Relaxed structures from a DFT study of H at the Σ5 (001) twist grain boundary in bcc Mo

They can include metastable forms and reference structures, such as a clean host or a free molecule. Learned potentials proposed many of the starting structures, and made any amorphous part.

A periodic cell (1 H and 164 Mo atoms), relaxed in r2SCAN with the first 32 atoms held:
165
Lattice="9.9636 0 0 0 9.9636 0 -1.9842 1.9842 26.1971" pbc="T T T"
Mo 8.542 0.077 0
Mo 5.398 1.915 0
Mo 3.56 5.059 0
Mo 0.416 6.897 0
Mo 2.547 2.244 0.391
Mo 6.412 4.729 0.389
Mo 7.529 7.226 0.391
Mo 1.431 9.711 0.389
Mo 3.637 0.346 1.726
Mo 0.344 1.646 1.73
Mo 8.619 5.328 1.726
Mo 5.326 6.629 1.73
Mo 7.367 2.426 1.924
Mo 4.48 3.487 1.946
Mo 1.596 4.55 1.923
Mo 2.384 7.408 1.924
Mo 9.462 8.469 1.946
Mo 6.578 9.532 1.923
Mo 4.986 2.981 24.251
Mo 1.066 5.079 24.274
Mo 3.925 5.868 24.273
Mo 0.004 7.963 24.251
Mo 6.049 10.062 24.274
Mo -1.057 10.85 24.273
Mo 1.845 2.138 24.471
Mo -1.837 3.827 24.467
Mo 6.827 7.12 24.471
Mo 3.145 8.81 24.467
Mo 6.228 4.914 25.808
Mo -1.239 6.03 25.807
Mo 1.246 9.896 25.808
Mo 3.743 11.012 25.807
Mo 8.488 0.493 3.418
Mo 5.457 1.496 3.411
Mo 2.485 2.451 3.398
Mo 9.464 3.485 3.408
Mo 6.479 4.52 3.396
Mo 3.507 5.475 3.417
Mo 0.475 6.478 3.411
Mo 7.465 7.433 3.399
Mo 4.482 8.467 3.408
Mo 1.498 9.502 3.392
Mo 3.487 0.485 4.944
Mo 0.494 1.503 4.941
Mo 8.469 5.467 4.943
Mo 5.476 6.484 4.943
Mo 7.468 2.487 4.984
Mo 4.485 3.483 5
Mo 1.498 4.479 4.991
Mo 2.487 7.469 4.983
Mo 9.465 8.465 5
Mo 6.48 9.461 4.992
Mo 5.476 1.491 6.545
Mo 2.49 2.488 6.548
Mo 9.467 3.484 6.543
Mo 6.473 4.482 6.539
Mo 0.495 6.472 6.543
Mo 4.487 8.464 6.542
Mo 1.49 9.466 6.528
Mo 3.491 5.468 6.557
Mo 7.471 7.468 6.552
Mo 8.469 10.452 6.556
Mo 0.491 1.494 8.088
Mo 7.478 2.484 8.107
Mo 8.46 5.476 8.099
Mo 5.479 6.47 8.093
Mo 2.497 7.462 8.101
Mo 3.482 10.458 8.099
Mo 4.487 3.468 8.157
Mo 1.493 4.486 8.154
Mo -0.501 8.452 8.15
Mo 6.474 9.468 8.158
Mo 1.473 9.459 9.608
Mo 5.479 1.49 9.663
Mo 2.501 2.52 9.704
Mo -0.478 3.476 9.677
Mo 6.461 4.478 9.671
Mo 3.481 5.424 9.708
Mo 0.499 6.465 9.662
Mo 7.488 7.512 9.713
Mo 4.509 8.456 9.673
Mo 8.458 10.408 9.712
Mo 0.494 1.499 11.133
Mo 5.486 6.459 11.139
Mo 7.579 2.554 11.172
Mo 8.365 5.402 11.173
Mo 2.616 7.506 11.162
Mo 3.363 10.362 11.188
Mo 4.68 3.282 11.39
Mo 1.296 4.661 11.389
Mo -0.274 8.281 11.396
Mo 6.244 9.647 11.401
H 1.76 9.27 11.575
Mo 2.418 2.751 12.677
Mo 3.557 5.192 12.69
Mo 7.432 7.744 12.669
Mo 8.497 10.196 12.679
Mo -0.397 3.021 13.116
Mo 6.372 4.956 13.136
Mo 4.687 7.943 13.19
Mo 1.235 10.037 13.332
Mo 6.741 2.061 13.482
Mo -0.758 5.92 13.477
Mo 1.8 7.02 13.487
Mo 4.191 10.901 13.486
Mo 4.843 3.121 14.834
Mo 1.141 4.854 14.824
Mo -0.115 8.096 14.836
Mo 6.106 9.838 14.826
Mo 1.94 1.924 15.045
Mo 7.974 3.99 15.033
Mo 4.054 6.067 15.024
Mo 6.932 6.886 15.021
Mo 2.995 8.971 15.008
Mo -0.958 11.053 15.032
Mo 6.939 1.993 16.502
Mo -0.009 3.011 16.515
Mo 2.993 3.993 16.51
Mo 5.99 4.967 16.514
Mo -0.957 5.982 16.506
Mo 1.964 6.98 16.502
Mo 4.981 7.992 16.512
Mo 7.975 8.97 16.497
Mo 1.002 9.951 16.534
Mo 4.02 10.962 16.509
Mo 4.976 2.992 18.048
Mo -0.008 7.974 18.048
Mo 5.991 9.962 18.05
Mo 1.997 1.988 18.104
Mo 7.973 3.986 18.101
Mo 1.009 4.983 18.051
Mo 3.991 5.981 18.088
Mo 6.978 6.971 18.093
Mo 2.992 8.965 18.094
Mo -0.992 10.963 18.089
Mo 6.974 1.993 19.644
Mo 2.993 3.982 19.649
Mo 1.994 6.976 19.642
Mo 7.975 8.963 19.644
Mo 0.002 2.989 19.654
Mo 5.986 4.979 19.657
Mo -0.991 5.978 19.653
Mo 4.986 7.972 19.654
Mo 1.004 9.959 19.664
Mo 3.989 10.958 19.652
Mo 4.986 2.987 21.197
Mo 1.001 4.984 21.205
Mo 3.989 5.972 21.211
Mo 0.004 7.968 21.198
Mo 5.983 9.965 21.205
Mo -0.993 10.954 21.212
Mo 1.988 1.991 21.254
Mo 7.986 3.98 21.254
Mo 6.97 6.972 21.25
Mo 3.005 8.961 21.254
Mo 6.976 2.008 22.782
Mo 0.004 2.984 22.791
Mo 2.997 3.959 22.787
Mo 6.021 4.982 22.802
Mo -1.029 5.968 22.799
Mo 1.995 6.989 22.781
Mo 4.986 7.966 22.791
Mo 7.979 8.941 22.785
Mo 1.04 9.963 22.803
Mo 3.953 10.949 22.798

A periodic cell (1 H and 163 Mo atoms), relaxed in r2SCAN with the first 32 atoms held:
164
Lattice="9.9636 0 0 0 9.9636 0 -1.9842 1.9842 26.1971" pbc="T T T"
Mo 8.542 0.077 0
Mo 5.398 1.915 0
Mo 3.56 5.059 0
Mo 0.416 6.897 0
Mo 2.547 2.244 0.391
Mo 6.412 4.729 0.389
Mo 7.529 7.226 0.391
Mo 1.431 9.711 0.389
Mo 3.637 0.346 1.726
Mo 0.344 1.646 1.73
Mo 8.619 5.328 1.726
Mo 5.326 6.629 1.73
Mo 7.367 2.426 1.924
Mo 4.48 3.487 1.946
Mo 1.596 4.55 1.923
Mo 2.384 7.408 1.924
Mo 9.462 8.469 1.946
Mo 6.578 9.532 1.923
Mo 4.986 2.981 24.251
Mo 1.066 5.079 24.274
Mo 3.925 5.868 24.273
Mo 0.004 7.963 24.251
Mo 6.049 10.062 24.274
Mo -1.057 10.85 24.273
Mo 1.845 2.138 24.471
Mo -1.837 3.827 24.467
Mo 6.827 7.12 24.471
Mo 3.145 8.81 24.467
Mo 6.228 4.914 25.808
Mo -1.239 6.03 25.807
Mo 1.246 9.896 25.808
Mo 3.743 11.012 25.807
Mo 8.488 0.505 3.423
Mo 5.457 1.509 3.424
Mo 2.484 2.467 3.408
Mo 9.463 3.497 3.419
Mo 6.477 4.533 3.402
Mo 3.505 5.487 3.425
Mo 0.475 6.491 3.418
Mo 7.465 7.447 3.411
Mo 4.483 8.479 3.416
Mo 1.499 9.515 3.403
Mo 3.487 0.511 4.961
Mo 0.493 1.527 4.957
Mo 7.465 2.512 4.998
Mo 4.482 3.509 5.012
Mo 1.499 4.506 5.003
Mo 8.468 5.489 4.956
Mo 5.475 6.507 4.964
Mo 2.486 7.495 4.995
Mo 9.465 8.49 5.011
Mo 6.479 9.489 5.005
Mo 8.469 0.522 6.57
Mo 5.477 1.53 6.583
Mo 2.492 2.523 6.565
Mo 9.464 3.514 6.565
Mo 6.472 4.52 6.557
Mo 3.491 5.512 6.578
Mo 0.492 6.508 6.558
Mo 7.469 7.504 6.572
Mo 4.488 8.503 6.557
Mo 1.493 9.502 6.555
Mo 0.496 1.54 8.121
Mo 7.463 2.529 8.132
Mo 8.458 5.513 8.118
Mo 5.476 6.516 8.148
Mo 2.495 7.519 8.118
Mo 3.487 10.514 8.132
Mo 4.483 3.526 8.177
Mo 1.496 4.534 8.162
Mo -0.494 8.498 8.167
Mo 6.476 9.506 8.169
Mo 5.468 1.566 9.747
Mo 2.494 2.599 9.738
Mo -0.468 3.52 9.71
Mo 6.447 4.536 9.708
Mo 3.483 5.508 9.742
Mo 0.498 6.507 9.686
Mo 7.46 7.538 9.724
Mo 4.511 8.509 9.702
Mo 1.483 9.528 9.693
Mo 8.473 10.464 9.711
Mo 0.549 1.573 11.211
Mo 7.579 2.568 11.182
Mo 8.384 5.444 11.169
Mo 2.574 7.609 11.178
Mo 3.39 10.511 11.188
Mo 5.41 6.497 11.309
Mo 4.542 3.504 11.437
Mo 1.412 4.742 11.431
Mo -0.33 8.331 11.369
Mo 6.355 9.635 11.374
H 4.711 5.187 12.747
Mo 7.433 7.712 12.703
Mo 8.591 10.221 12.705
Mo 2.472 2.924 12.841
Mo 4.454 8.289 12.935
Mo 6.543 4.724 12.994
Mo -0.487 3.149 13.065
Mo 1.475 9.892 13.114
Mo 1.877 6.845 13.415
Mo 6.751 1.972 13.487
Mo -0.76 5.918 13.485
Mo 4.245 10.932 13.497
Mo 4.05 5.866 14.7
Mo -0.069 8.041 14.798
Mo 6.135 9.745 14.806
Mo 4.914 3.038 14.9
Mo 1.091 4.814 14.86
Mo 1.926 1.823 15.016
Mo 6.896 6.829 14.982
Mo 2.979 8.876 15.013
Mo -0.926 11 15.039
Mo 7.984 3.937 15.069
Mo 2.998 3.931 16.43
Mo 4.961 7.894 16.422
Mo 6.948 1.929 16.504
Mo 0.006 2.961 16.515
Mo 5.963 4.921 16.461
Mo -0.96 5.944 16.49
Mo 1.982 6.889 16.461
Mo 7.979 8.906 16.482
Mo 1.007 9.882 16.497
Mo 4.027 10.897 16.485
Mo 4.976 2.946 18.036
Mo 1.012 4.935 18.042
Mo 3.986 5.924 17.999
Mo -0.002 7.922 18.025
Mo 5.994 9.908 18.027
Mo 1.999 1.937 18.083
Mo 7.971 3.944 18.101
Mo 6.969 6.925 18.061
Mo 3.001 8.906 18.069
Mo -0.99 10.912 18.081
Mo 6.974 1.955 19.634
Mo 0.005 2.952 19.643
Mo 2.996 3.944 19.615
Mo 5.982 4.944 19.63
Mo -0.993 5.945 19.637
Mo 1.999 6.936 19.618
Mo 4.986 7.93 19.612
Mo 7.974 8.926 19.628
Mo 1.007 9.918 19.64
Mo 3.991 10.918 19.633
Mo 1.989 1.967 21.242
Mo 4.985 2.96 21.187
Mo 7.984 3.956 21.246
Mo 1.001 4.958 21.196
Mo 3.989 5.945 21.181
Mo 6.967 6.949 21.238
Mo 0.005 7.939 21.184
Mo 3.005 8.934 21.237
Mo 5.981 9.935 21.189
Mo -0.993 10.925 21.205
Mo 6.974 1.995 22.773
Mo 0.005 2.971 22.784
Mo 2.998 3.948 22.773
Mo 6.018 4.969 22.79
Mo -1.028 5.954 22.79
Mo 1.996 6.976 22.768
Mo 4.985 7.95 22.772
Mo 7.978 8.928 22.776
Mo 1.04 9.947 22.792
Mo 3.954 10.936 22.79

A periodic cell (1 H and 164 Mo atoms), relaxed in r2SCAN with the first 32 atoms held:
165
Lattice="9.9636 0 0 0 9.9636 0 -1.9842 1.9842 26.1971" pbc="T T T"
Mo 8.542 0.077 0
Mo 5.398 1.915 0
Mo 3.56 5.059 0
Mo 0.416 6.897 0
Mo 2.547 2.244 0.391
Mo 6.412 4.729 0.389
Mo 7.529 7.226 0.391
Mo 1.431 9.711 0.389
Mo 3.637 0.346 1.726
Mo 0.344 1.646 1.73
Mo 8.619 5.328 1.726
Mo 5.326 6.629 1.73
Mo 7.367 2.426 1.924
Mo 4.48 3.487 1.946
Mo 1.596 4.55 1.923
Mo 2.384 7.408 1.924
Mo 9.462 8.469 1.946
Mo 6.578 9.532 1.923
Mo 4.986 2.981 24.251
Mo 1.066 5.079 24.274
Mo 3.925 5.868 24.273
Mo 0.004 7.963 24.251
Mo 6.049 10.062 24.274
Mo -1.057 10.85 24.273
Mo 1.845 2.138 24.471
Mo -1.837 3.827 24.467
Mo 6.827 7.12 24.471
Mo 3.145 8.81 24.467
Mo 6.228 4.914 25.808
Mo -1.239 6.03 25.807
Mo 1.246 9.896 25.808
Mo 3.743 11.012 25.807
Mo 8.487 0.495 3.418
Mo 5.456 1.497 3.412
Mo 2.483 2.453 3.399
Mo 9.463 3.486 3.409
Mo 6.479 4.521 3.396
Mo 3.506 5.477 3.418
Mo 0.475 6.479 3.412
Mo 7.466 7.434 3.4
Mo 4.482 8.468 3.408
Mo 1.497 9.503 3.395
Mo 3.487 0.487 4.944
Mo 0.493 1.504 4.942
Mo 8.468 5.47 4.944
Mo 5.475 6.486 4.942
Mo 7.467 2.489 4.984
Mo 4.483 3.485 5
Mo 1.497 4.482 4.992
Mo 2.485 7.472 4.983
Mo 9.464 8.467 5
Mo 6.479 9.464 4.993
Mo 5.474 1.494 6.547
Mo 2.488 2.491 6.548
Mo 9.466 3.486 6.544
Mo 6.471 4.485 6.539
Mo 0.493 6.476 6.546
Mo 7.47 7.472 6.549
Mo 4.484 8.467 6.541
Mo 1.489 9.469 6.536
Mo 3.488 5.473 6.555
Mo 8.469 10.456 6.557
Mo 0.493 1.496 8.091
Mo 7.475 2.489 8.108
Mo 8.459 5.478 8.102
Mo 5.476 6.474 8.091
Mo 2.492 7.47 8.104
Mo 3.478 10.461 8.101
Mo 4.484 3.473 8.156
Mo 1.49 4.491 8.153
Mo -0.499 8.458 8.155
Mo 6.473 9.472 8.154
Mo 5.477 1.495 9.673
Mo 2.499 2.528 9.701
Mo -0.483 3.485 9.677
Mo 6.457 4.483 9.671
Mo 3.475 5.435 9.7
Mo 0.495 6.474 9.671
Mo 7.483 7.512 9.706
Mo 4.506 8.464 9.667
Mo 1.469 9.468 9.662
Mo 8.455 10.417 9.709
Mo 0.497 1.501 11.134
Mo 5.477 6.468 11.133
Mo 2.599 7.554 11.15
Mo 7.573 2.558 11.17
Mo 8.361 5.405 11.175
Mo 3.374 10.373 11.168
Mo 4.666 3.311 11.382
Mo 1.305 4.657 11.384
Mo -0.299 8.302 11.379
Mo 6.27 9.629 11.389
Mo 2.426 2.75 12.683
Mo 3.544 5.219 12.68
Mo 7.444 7.727 12.68
Mo 8.496 10.202 12.682
H 2.879 8.764 12.897
Mo -0.391 3.016 13.121
Mo 6.365 4.951 13.121
Mo 4.732 7.935 13.23
Mo 1.249 9.998 13.227
Mo 6.73 2.057 13.478
Mo -0.749 5.911 13.484
Mo 1.79 7.047 13.478
Mo 4.188 10.897 13.481
Mo 4.831 3.115 14.824
Mo 1.144 4.845 14.823
Mo -0.13 8.092 14.838
Mo 6.104 9.832 14.829
Mo 1.926 1.902 15.03
Mo 7.969 3.983 15.027
Mo 4.049 6.058 15.029
Mo 6.928 6.875 15.023
Mo 2.992 8.968 15.032
Mo -0.954 11.051 15.025
Mo 6.937 1.988 16.499
Mo -0.01 3.004 16.511
Mo 2.988 3.981 16.51
Mo 5.986 4.958 16.515
Mo -0.961 5.976 16.505
Mo 1.959 6.969 16.498
Mo 4.98 7.983 16.521
Mo 7.969 8.962 16.498
Mo 0.995 9.944 16.526
Mo 4.018 10.959 16.505
Mo 4.972 2.986 18.045
Mo 1.005 4.976 18.048
Mo -0.011 7.969 18.047
Mo 5.987 9.957 18.049
Mo 1.992 1.983 18.097
Mo 7.971 3.979 18.099
Mo 3.987 5.976 18.089
Mo 6.975 6.965 18.093
Mo 2.989 8.961 18.094
Mo -0.996 10.957 18.086
Mo 6.971 1.989 19.642
Mo 2.99 3.977 19.648
Mo 1.991 6.972 19.64
Mo 7.972 8.959 19.644
Mo 3.986 10.954 19.65
Mo -0.001 2.985 19.652
Mo 5.983 4.974 19.657
Mo -0.994 5.973 19.651
Mo 4.982 7.968 19.655
Mo 1.001 9.955 19.66
Mo 4.984 2.984 21.197
Mo 0.998 4.981 21.204
Mo 3.987 5.969 21.212
Mo 0.002 7.966 21.197
Mo 5.981 9.963 21.204
Mo -0.995 10.951 21.21
Mo 1.986 1.988 21.252
Mo 7.984 3.977 21.254
Mo 6.968 6.969 21.251
Mo 3.002 8.958 21.253
Mo 6.975 2.007 22.781
Mo 0.004 2.983 22.789
Mo 2.996 3.957 22.786
Mo 6.02 4.98 22.802
Mo -1.03 5.966 22.799
Mo 1.994 6.988 22.78
Mo 4.985 7.965 22.791
Mo 7.978 8.939 22.785
Mo 1.038 9.962 22.803
Mo 3.952 10.948 22.798

A slab (163 Mo atoms), relaxed in r2SCAN with the first 32 atoms held:
163
Lattice="9.9636 0 0 0 9.9636 0 0 0 38.3" pbc="T T F"
Mo 6.091 0.108 15.738
Mo 8.925 0.888 15.743
Mo 5.013 2.987 15.703
Mo 1.109 5.09 15.738
Mo 3.943 5.869 15.743
Mo 0.031 7.969 15.703
Mo 1.841 2.189 15.95
Mo 8.189 3.787 15.952
Mo 6.823 7.171 15.95
Mo 3.207 8.768 15.952
Mo 3.747 1.057 17.238
Mo 6.282 4.921 17.241
Mo 8.729 6.039 17.238
Mo 1.3 9.903 17.241
Mo 6.525 2.136 17.725
Mo 3.495 3.86 17.706
Mo 1.543 7.118 17.725
Mo 8.477 8.842 17.706
Mo 9.44 1.721 18.032
Mo 0.591 4.265 18.031
Mo 4.458 6.703 18.032
Mo 5.572 9.247 18.031
Mo 1.653 2.368 19.405
Mo 8.373 3.621 19.4
Mo 6.635 7.35 19.405
Mo 3.392 8.603 19.4
Mo 7.506 0.505 19.59
Mo 4.61 1.551 19.585
Mo 5.417 4.436 19.588
Mo 2.524 5.487 19.59
Mo 9.592 6.532 19.585
Mo 0.435 9.418 19.588
Mo 5.787 0.107 6.501
Mo 9.225 0.887 6.501
Mo 1.804 2.095 6.504
Mo 5.239 2.878 6.501
Mo 7.784 4.091 6.504
Mo 1.251 4.868 6.5
Mo 3.797 6.09 6.5
Mo 7.228 6.867 6.504
Mo 9.774 8.08 6.501
Mo 3.245 8.864 6.504
Mo 4.005 1.002 7.946
Mo 7.022 1.986 7.943
Mo 0.019 2.997 7.94
Mo 3.037 3.978 7.941
Mo 5.999 4.989 7.944
Mo 9.014 5.969 7.944
Mo 2.011 6.981 7.941
Mo 5.029 7.961 7.94
Mo 7.99 8.972 7.943
Mo 1.043 9.956 7.946
Mo 6.007 0.004 9.538
Mo 9.005 0.991 9.538
Mo 2.024 1.994 9.549
Mo 5.019 2.989 9.534
Mo 1.032 4.983 9.538
Mo 4.017 5.976 9.538
Mo 0.03 7.97 9.534
Mo 3.025 8.965 9.549
Mo 8.002 3.985 9.55
Mo 7.01 6.973 9.55
Mo 4.013 0.997 11.109
Mo 7.007 1.995 11.099
Mo 0.033 2.989 11.098
Mo 3.026 3.982 11.098
Mo 6.016 4.98 11.11
Mo 8.997 5.978 11.11
Mo 2.023 6.976 11.098
Mo 5.016 7.97 11.098
Mo 8.005 8.963 11.099
Mo 1.035 9.961 11.109
Mo 6.008 0.01 12.673
Mo 9.005 0.985 12.674
Mo 2.014 1.996 12.721
Mo 5.016 2.987 12.665
Mo 8.013 3.98 12.721
Mo 1.031 4.989 12.674
Mo 4.018 5.97 12.675
Mo 6.999 6.978 12.721
Mo 0.032 7.972 12.665
Mo 3.034 8.963 12.721
Mo 7.006 2.012 14.23
Mo 0.034 2.99 14.222
Mo 3.025 3.964 14.229
Mo 2.024 6.994 14.229
Mo 5.015 7.969 14.222
Mo 8.007 8.947 14.23
Mo 1.069 0.009 14.26
Mo 3.979 0.986 14.259
Mo 6.054 4.988 14.261
Mo 8.958 5.97 14.26
Mo 2.522 0.504 21.052
Mo 9.501 1.537 21.054
Mo 6.527 2.493 21.064
Mo 3.5 3.496 21.064
Mo 0.529 4.454 21.055
Mo 7.505 5.486 21.051
Mo 4.519 6.517 21.055
Mo 1.545 7.476 21.064
Mo 8.481 8.479 21.063
Mo 5.508 9.436 21.053
Mo 1.528 2.488 22.625
Mo 8.5 3.501 22.623
Mo 6.51 7.47 22.619
Mo 3.518 8.484 22.625
Mo 7.504 0.503 22.661
Mo 4.517 1.503 22.659
Mo 5.509 4.491 22.66
Mo 2.52 5.486 22.659
Mo 9.498 6.483 22.661
Mo 0.528 9.472 22.658
Mo 2.521 0.503 24.196
Mo 9.497 1.505 24.195
Mo 6.512 2.498 24.193
Mo 3.517 3.492 24.201
Mo 0.53 4.489 24.194
Mo 7.504 5.486 24.197
Mo 4.516 6.487 24.196
Mo 1.53 7.48 24.193
Mo 8.498 8.474 24.202
Mo 5.511 9.47 24.195
Mo 7.504 0.506 25.807
Mo 4.524 1.505 25.8
Mo 1.528 2.496 25.798
Mo 8.496 3.489 25.793
Mo 5.509 4.49 25.805
Mo 2.518 5.491 25.802
Mo 9.502 6.482 25.806
Mo 6.509 7.478 25.771
Mo 3.516 8.476 25.799
Mo 0.533 9.469 25.801
Mo 2.518 0.505 27.343
Mo 9.497 1.505 27.338
Mo 6.511 2.498 27.318
Mo 3.52 3.49 27.341
Mo 0.535 4.492 27.337
Mo 7.514 5.482 27.344
Mo 4.51 6.471 27.342
Mo 1.527 7.48 27.318
Mo 8.504 8.486 27.345
Mo 5.5 9.477 27.341
Mo 6.507 7.479 28.889
Mo 7.497 0.532 28.982
Mo 4.522 1.523 28.974
Mo 1.526 2.497 28.982
Mo 8.501 3.476 28.975
Mo 5.521 4.463 28.983
Mo 2.503 5.488 28.977
Mo 9.526 6.491 28.984
Mo 3.491 8.47 28.982
Mo 0.548 9.469 28.977
Mo 6.519 2.505 30.335
Mo 1.528 7.479 30.335
Mo 2.675 0.621 30.368
Mo 9.6 1.36 30.364
Mo 3.406 3.621 30.364
Mo 0.391 4.395 30.362
Mo 7.511 5.621 30.419
Mo 4.649 6.479 30.416
Mo 8.366 8.485 30.42
Mo 5.497 9.339 30.418
Mo 6.506 7.482 31.807

A slab (1 H and 164 Mo atoms), relaxed in r2SCAN with the first 32 atoms held:
165
Lattice="9.9636 0 0 0 9.9636 0 0 0 38.3" pbc="T T F"
Mo 6.091 0.108 15.738
Mo 8.925 0.887 15.743
Mo 5.013 2.987 15.703
Mo 1.109 5.09 15.738
Mo 3.943 5.869 15.743
Mo 0.031 7.969 15.703
Mo 1.841 2.189 15.95
Mo 8.189 3.787 15.952
Mo 6.823 7.171 15.95
Mo 3.207 8.769 15.952
Mo 3.747 1.057 17.239
Mo 6.282 4.921 17.241
Mo 8.729 6.039 17.239
Mo 1.3 9.903 17.241
Mo 6.525 2.136 17.725
Mo 3.495 3.86 17.706
Mo 1.543 7.118 17.725
Mo 8.477 8.842 17.706
Mo 9.441 1.721 18.032
Mo 0.591 4.265 18.031
Mo 4.458 6.703 18.032
Mo 5.572 9.247 18.031
Mo 1.653 2.368 19.405
Mo 8.374 3.621 19.4
Mo 6.635 7.35 19.405
Mo 3.392 8.603 19.4
Mo 7.506 0.505 19.589
Mo 4.61 1.551 19.585
Mo 5.417 4.436 19.588
Mo 2.524 5.487 19.589
Mo 9.592 6.533 19.585
Mo 0.435 9.418 19.588
H 4.512 9.469 5.029
Mo 3.247 9.16 6.44
Mo 5.78 9.77 6.436
Mo 9.131 1.21 6.505
Mo 1.911 1.776 6.501
Mo 5.151 3.204 6.506
Mo 7.891 3.76 6.502
Mo 1.142 5.216 6.498
Mo 3.9 5.759 6.506
Mo 7.119 7.192 6.502
Mo 9.872 7.754 6.505
Mo 7.002 1.97 7.944
Mo 0.043 3.002 7.938
Mo 3.014 3.971 7.936
Mo 6.021 4.998 7.943
Mo 8.993 5.963 7.943
Mo 2.035 6.998 7.944
Mo 8.015 8.973 7.934
Mo 1.02 9.959 7.938
Mo 4.015 1.007 7.963
Mo 5.021 7.959 7.958
Mo 6.014 0.003 9.531
Mo 9.002 0.993 9.539
Mo 5.018 2.994 9.532
Mo 1.031 4.987 9.538
Mo 4.021 5.971 9.536
Mo 0.034 7.971 9.535
Mo 3.021 8.967 9.543
Mo 2.021 1.988 9.553
Mo 8.006 3.982 9.551
Mo 7.015 6.98 9.554
Mo 4.015 0.997 11.113
Mo 7.007 1.997 11.101
Mo 0.035 2.988 11.097
Mo 3.023 3.981 11.096
Mo 6.018 4.984 11.11
Mo 8.997 5.978 11.108
Mo 2.026 6.976 11.098
Mo 5.017 7.971 11.101
Mo 8.009 8.964 11.097
Mo 1.034 9.963 11.108
Mo 6.011 0.008 12.673
Mo 9.005 0.988 12.675
Mo 2.016 1.995 12.72
Mo 5.018 2.991 12.664
Mo 8.015 3.978 12.722
Mo 1.03 4.993 12.673
Mo 4.021 5.968 12.674
Mo 7 6.981 12.722
Mo 0.032 7.968 12.665
Mo 3.033 8.964 12.719
Mo 7.006 2.014 14.232
Mo 0.034 2.99 14.223
Mo 3.026 3.965 14.229
Mo 2.025 6.994 14.231
Mo 5.016 7.971 14.225
Mo 8.008 8.947 14.23
Mo 1.072 0.01 14.26
Mo 3.977 0.985 14.26
Mo 6.053 4.991 14.262
Mo 8.962 5.97 14.261
Mo 2.523 0.504 21.051
Mo 9.501 1.536 21.055
Mo 6.526 2.494 21.066
Mo 3.5 3.496 21.064
Mo 0.528 4.455 21.054
Mo 7.504 5.486 21.051
Mo 4.519 6.519 21.054
Mo 1.545 7.476 21.066
Mo 8.481 8.478 21.064
Mo 5.51 9.437 21.055
Mo 1.528 2.488 22.621
Mo 8.5 3.503 22.622
Mo 6.51 7.47 22.621
Mo 3.518 8.485 22.622
Mo 7.503 0.505 22.658
Mo 4.518 1.502 22.659
Mo 5.509 4.49 22.658
Mo 2.522 5.487 22.658
Mo 9.499 6.484 22.659
Mo 0.527 9.472 22.658
Mo 2.521 0.503 24.197
Mo 9.497 1.507 24.197
Mo 6.512 2.498 24.196
Mo 3.518 3.492 24.203
Mo 0.531 4.49 24.196
Mo 7.503 5.485 24.197
Mo 4.515 6.489 24.197
Mo 1.53 7.48 24.196
Mo 8.5 8.473 24.203
Mo 5.513 9.472 24.197
Mo 7.502 0.509 25.804
Mo 4.522 1.503 25.803
Mo 1.528 2.498 25.782
Mo 8.497 3.493 25.796
Mo 5.512 4.489 25.803
Mo 2.52 5.49 25.805
Mo 9.504 6.485 25.803
Mo 6.51 7.479 25.782
Mo 3.516 8.475 25.796
Mo 0.53 9.471 25.803
Mo 2.522 0.496 27.345
Mo 9.487 1.503 27.342
Mo 6.509 2.498 27.318
Mo 3.53 3.494 27.345
Mo 0.531 4.502 27.341
Mo 7.504 5.478 27.345
Mo 4.505 6.485 27.342
Mo 1.528 7.48 27.318
Mo 8.511 8.476 27.345
Mo 5.512 9.484 27.341
Mo 1.527 2.498 28.9
Mo 6.508 7.479 28.9
Mo 7.484 0.515 28.983
Mo 4.525 1.523 28.984
Mo 8.493 3.476 28.983
Mo 5.532 4.482 28.982
Mo 2.503 5.497 28.983
Mo 9.507 6.505 28.984
Mo 3.511 8.458 28.983
Mo 0.55 9.464 28.982
Mo 6.51 2.501 30.324
Mo 1.527 7.483 30.324
Mo 2.535 0.636 30.422
Mo 9.628 1.489 30.422
Mo 3.39 3.51 30.424
Mo 0.514 4.363 30.42
Mo 7.517 5.618 30.422
Mo 4.646 6.471 30.421
Mo 8.371 8.492 30.424
Mo 5.497 9.345 30.42
Mo 1.527 2.503 31.806
Mo 6.509 7.483 31.806
